Relaxed structures from a DFT study of the aqueous equilibrium [Ru(H2O)6]³⁺ + C3H10N2 ⇌ [Ru(C3H10N2)(H2O)4]³⁺ + 2 H2O; ligand, in any protonation state: 1,3-diaminopropane

They can include metastable forms and fragments. Learned potentials proposed many of the starting structures.

A dissolved species (3 C, 18 H, 2 N, 4 O and 1 Ru atoms, charge +3, doublet), relaxed in B3LYP-D4 in a continuum of water:
28
pbc="F F F"
Ru 0.459 0.421 0.623
N -1.504 0.572 -0.025
C -1.803 0.112 -1.41
C -1.386 -1.335 -1.642
C 0.118 -1.58 -1.66
N 0.742 -1.397 -0.319
H -2.091 0.038 0.627
H -1.807 1.548 0.071
H -1.284 0.786 -2.106
H -2.885 0.222 -1.573
H -1.781 -1.642 -2.622
H -1.865 -1.99 -0.892
H 0.619 -0.895 -2.357
H 0.328 -2.611 -1.985
H 0.381 -2.124 0.31
H 1.75 -1.573 -0.394
O -0.19 -0.578 2.276
O 1.127 1.413 -1.016
O 0.213 2.287 1.6
O 2.486 0.288 1.284
H 0.473 -1.034 2.825
H -0.82 -0.135 2.873
H 2.081 1.388 -1.212
H 0.804 2.317 -1.183
H 0.94 2.55 2.191
H -0.609 2.43 2.103
H 2.785 1.037 1.828
H 2.721 -0.514 1.783

A dissolved species (3 C, 20 H, 2 N, 5 O and 1 Ru atoms, charge +3, doublet), relaxed in B3LYP-D4 in a continuum of water:
31
pbc="F F F"
Ru 1.756 0.386 0.382
N 0.358 1.326 -0.862
C -1.085 0.987 -0.774
C -1.385 -0.373 -1.398
C -2.841 -0.796 -1.274
N -3.186 -1.23 0.12
H 0.452 2.331 -0.679
H 0.661 1.211 -1.837
H -1.661 1.767 -1.297
H -1.367 1.031 0.288
H -1.147 -0.331 -2.473
H -0.742 -1.152 -0.959
H -3.051 -1.657 -1.922
H -3.532 0.017 -1.533
H -4.164 -1.541 0.18
H -3.069 -0.473 0.808
O 2.19 -1.06 -1.034
O 0.394 -0.977 1.299
O 3.13 1.525 -0.323
O 1.292 1.776 1.849
O 3.282 -0.531 1.596
H 2.797 2.3 -0.805
H 0.758 -1.501 2.033
H 4.096 0 1.633
H 2.629 -1.855 -0.682
H 1.673 1.591 2.725
H 0.348 1.963 1.993
H -2.595 -2.015 0.427
H 1.459 -1.37 -1.597
H -0.478 -0.664 1.594
H 3.03 -0.682 2.523

A dissolved species (3 C, 18 H, 2 N, 4 O and 1 Ru atoms, charge +3, doublet), relaxed in B3LYP-D4 in a continuum of water:
28
pbc="F F F"
Ru 0.453 0.803 0.108
N -0.589 -0.393 1.434
C -1.58 -1.351 0.869
C -0.955 -2.301 -0.145
C -0.505 -1.654 -1.448
N 0.659 -0.746 -1.258
H 0.105 -0.922 1.976
H -1.062 0.213 2.114
H -2.008 -1.922 1.706
H -2.388 -0.764 0.41
H -0.11 -2.841 0.317
H -1.711 -3.062 -0.395
H -0.21 -2.43 -2.171
H -1.319 -1.067 -1.897
H 0.926 -0.357 -2.169
H 1.465 -1.311 -0.961
O 2.189 0.203 0.981
O 0.25 2.395 1.518
O 1.585 2.064 -1.174
O -1.254 1.478 -0.754
H 0.697 3.221 1.264
H 1.532 1.928 -2.136
H 3.007 0.247 0.454
H -2.079 1.551 -0.242
H 0.54 2.206 2.428
H 2.39 0.532 1.876
H 1.454 3.018 -1.033
H -1.482 1.264 -1.676

A dissolved species (3 C, 18 H, 2 N, 4 O and 1 Ru atoms, charge +3, doublet), relaxed in B3LYP-D4 in a continuum of water:
28
pbc="F F F"
Ru 0.34 0.383 0.726
N -0.153 1.161 -1.118
C -0.23 0.233 -2.279
C -1.195 -0.921 -2.037
C -0.748 -1.92 -0.977
N -0.773 -1.341 0.393
H -1.065 1.621 -1.004
H 0.511 1.915 -1.327
H -0.553 0.819 -3.152
H 0.785 -0.139 -2.476
H -1.304 -1.467 -2.986
H -2.196 -0.528 -1.785
H -1.411 -2.798 -0.985
H 0.276 -2.268 -1.176
H -0.465 -2.061 1.056
H -1.75 -1.147 0.644
O 2 -0.472 -0.064
O 1.474 2.186 1.036
O 0.88 -0.335 2.624
O -1.312 1.286 1.497
H -1.915 0.79 2.08
H 1.111 2.778 1.718
H 2.839 0.023 -0.036
H 1.189 0.328 3.266
H -1.211 2.182 1.867
H 2.4 2.034 1.292
H 2.194 -1.411 0.103
H 0.279 -0.933 3.102

A dissolved species (3 C, 18 H, 2 N, 4 O and 1 Ru atoms, charge +3, doublet), relaxed in B3LYP-D4 in a continuum of water:
28
pbc="F F F"
Ru -0.073 -0.439 -0.824
N -0.613 1.452 -0.167
C -0.774 1.698 1.289
C 0.481 1.35 2.075
C 0.769 -0.141 2.153
N 1.149 -0.721 0.837
H -1.496 1.685 -0.638
H 0.069 2.123 -0.543
H -1.629 1.099 1.635
H -1.028 2.761 1.424
H 0.348 1.719 3.103
H 1.352 1.886 1.658
H 1.594 -0.335 2.855
H -0.115 -0.687 2.516
H 1.278 -1.732 0.956
H 2.078 -0.363 0.583
O 0.495 -2.351 -1.54
O -1.302 -0.17 -2.537
O 1.524 0.329 -1.828
O -1.696 -1.245 0.096
H 0.318 -3.102 -0.947
H 0.144 -2.602 -2.412
H -1.052 0.561 -3.128
H -1.412 -0.952 -3.107
H 1.478 0.358 -2.801
H 1.988 1.129 -1.523
H -2.058 -2.08 -0.248
H -1.816 -1.231 1.062

A dissolved species (3 C, 18 H, 2 N, 4 O and 1 Ru atoms, charge +3, doublet), relaxed in B3LYP-D4 in a continuum of water:
28
pbc="F F F"
Ru -0.594 -0.265 0.589
N -0.674 1.101 -0.964
C 0.615 1.694 -1.416
C 1.628 0.634 -1.831
C 2.18 -0.213 -0.692
N 1.153 -1.122 -0.11
H -1.313 1.859 -0.701
H -1.116 0.636 -1.767
H 0.397 2.36 -2.266
H 1.006 2.31 -0.594
H 2.479 1.153 -2.298
H 1.193 -0.018 -2.609
H 3.01 -0.838 -1.054
H 2.561 0.421 0.121
H 1.58 -1.662 0.651
H 0.89 -1.814 -0.823
O 0.455 1.03 1.745
O -1.657 -1.581 -0.548
O -0.516 -1.658 2.205
O -2.387 0.593 1.34
H 0.045 1.883 1.977
H -0.451 -2.598 1.959
H -2.772 0.141 2.111
H -1.678 -2.515 -0.271
H -1.258 -1.6 2.832
H -2.555 -1.333 -0.833
H -3.117 0.721 0.71
H 0.897 0.679 2.538

A dissolved species (3 C, 18 H, 2 N, 4 O and 1 Ru atoms, charge +3, doublet), relaxed in B3LYP-D4 in a continuum of water:
28
pbc="F F F"
Ru 0.054 -0.555 -0.752
N 0.057 -0.968 1.278
C 0.432 0.127 2.212
C -0.45 1.358 2.043
C -0.267 2.108 0.731
N -0.755 1.33 -0.44
H -0.885 -1.298 1.522
H 0.673 -1.773 1.444
H 1.488 0.374 2.034
H 0.343 -0.262 3.238
H -1.511 1.08 2.172
H -0.209 2.054 2.861
H -0.825 3.057 0.759
H 0.793 2.344 0.558
H -1.772 1.211 -0.35
H -0.627 1.892 -1.289
O 0.799 -2.52 -1.088
O 0.088 -0.226 -2.855
O -1.829 -1.311 -0.885
O 1.955 0.159 -0.693
H 1.029 -2.718 -2.012
H 2.154 1.083 -0.926
H -2.369 -1.056 -1.656
H -0.223 0.621 -3.218
H 1.565 -2.799 -0.556
H -0.344 -0.92 -3.384
H -1.945 -2.269 -0.743
H 2.582 -0.124 -0.004

A dissolved species with 12 outer waters (3 C, 42 H, 2 N, 16 O and 1 Ru atoms, charge +3, doublet), relaxed in B3LYP-D4 in a continuum of water:
64
pbc="F F F"
Ru -1.402 0.698 -0.473
N -3.305 0.897 -1.293
C -3.465 0.624 -2.745
C -2.946 -0.754 -3.138
C -1.432 -0.922 -3.063
N -0.918 -0.925 -1.671
H -3.92 0.262 -0.772
H -3.65 1.841 -1.09
H -2.93 1.411 -3.294
H -4.535 0.707 -2.993
H -3.251 -0.937 -4.18
H -3.441 -1.53 -2.527
H -0.927 -0.111 -3.605
H -1.141 -1.873 -3.537
H -1.258 -1.772 -1.203
H 0.109 -1.022 -1.717
O -2.205 -0.576 0.878
O -0.681 1.967 -1.866
O -1.899 2.369 0.825
O 0.51 0.581 0.36
H -1.753 -1.445 1.14
H -2.736 -0.175 1.607
H 0.277 1.854 -2.175
H -0.925 2.924 -1.731
H -1.115 2.576 1.4
H -2.614 2.093 1.446
H 0.648 1.269 1.058
H 0.857 -0.293 0.721
O 0.412 2.555 2.192
H 0.985 3.337 2.203
H 0.446 2.167 3.101
O 3.539 -2.114 -0.303
H 4.333 -1.565 -0.095
H 3.859 -3.04 -0.423
O 5.727 -0.544 0.288
H 5.624 -0.076 1.132
H 5.861 0.161 -0.365
O 0.517 1.247 4.595
H -0.354 0.928 4.883
H 0.857 1.757 5.349
O 2.252 -0.82 3.836
H 2.218 -1.513 4.513
H 1.631 -0.125 4.15
O -3.65 1.057 2.476
H -4.61 1.065 2.332
H -3.532 1.141 3.435
O 1.963 -1.118 -2.268
H 2.582 -1.489 -1.587
H 2.147 -1.608 -3.083
O 1.47 -1.639 1.361
H 1.793 -1.392 2.264
H 2.264 -1.878 0.816
O -1.74 4.296 -1.191
H -1.187 5.057 -0.958
H -1.956 3.861 -0.339
O -0.951 -2.787 1.325
H -1.123 -3.246 2.161
H -0.008 -2.479 1.373
O 1.746 1.552 -2.684
H 1.904 0.586 -2.514
H 2.402 2.019 -2.145
O 4.418 -4.704 -0.648
H 4.017 -5.328 -0.022
H 4.192 -5.06 -1.523
